Relaxed surfaces of CuGaTe2 (I-42d)

Miller indices refer to the conventional cell with roughly a = 6.0 Å, c = 11.9 Å. A slab's termination, or an adsorbate's site, needn't be the most stable one. Unless it was free, the lattice is the bulk crystal's, which may come from another functional.

A (110) slab (6 Cu, 6 Ga and 12 Te atoms), relaxed in r2SCAN+rVV10:
24
Lattice="7.3334 0 0 -2.4288 6.9195 0 0 0 24.9612" pbc="T T F"
Te 2.404 6.008 6.822
Te -0.014 2.637 7.111
Ga 6.916 0.141 7.755
Cu 2.183 3.725 7.79
Cu 1.481 6.794 9.085
Te 3.727 2.463 9.302
Ga -1.168 3.473 9.313
Te -1.037 6.103 9.345
Te 2.56 6.008 11.302
Cu -2.369 6.906 11.39
Te 0.022 2.542 11.488
Ga 2.531 3.371 11.476
Te -1.193 6.001 13.474
Ga 1.316 6.83 13.485
Cu -1.155 3.447 13.572
Te 3.774 2.549 13.659
Ga 0.046 0.013 15.649
Te 0.177 2.643 15.616
Te 2.513 5.923 15.659
Cu 2.696 3.334 15.876
Cu 3.397 0.265 17.172
Ga 5.702 3.6 17.206
Te -1.228 6.097 17.85
Te 3.618 2.548 18.139

A (110) slab (10 Cu, 10 Ga and 20 Te atoms), relaxed in r2SCAN+rVV10 with the first 16 atoms held:
40
Lattice="7.3334 0 0 -2.4288 6.9195 0 0 0 33.4427" pbc="T T F"
Ga 3.667 0 13.541
Cu -1.214 3.46 13.541
Te -1.237 6.014 13.491
Te 3.701 2.635 13.591
Te 0.035 2.635 15.611
Ga 0 0 15.661
Cu 2.452 3.46 15.661
Te 2.429 6.014 15.711
Te 3.644 2.554 17.732
Cu 3.667 0 17.782
Ga -1.214 3.46 17.782
Te -1.18 6.095 17.831
Cu 0 0 19.902
Ga 2.452 3.46 19.902
Te 2.487 6.095 19.852
Te -0.023 2.554 19.952
Te 2.321 6.073 6.846
Te -0.082 2.671 7.098
Ga 6.853 0.179 7.765
Cu 2.106 3.773 7.763
Cu 1.407 6.85 9.118
Te 3.653 2.519 9.273
Ga 6.095 3.508 9.299
Te -1.104 6.138 9.361
Te 2.483 6.079 11.344
Cu 0.001 0.01 11.413
Ga 2.445 3.441 11.426
Te -0.039 2.568 11.467
Cu -1.214 3.47 22.03
Te -1.254 6.028 21.976
Ga 1.231 6.901 22.017
Te 3.697 2.62 22.099
Ga 7.31 0.049 24.144
Te 0.11 2.678 24.081
Te 2.438 5.979 24.17
Cu 2.622 3.39 24.324
Cu 3.32 0.313 25.68
Ga 5.639 3.639 25.677
Te -1.297 6.131 26.345
Te 3.535 2.614 26.596
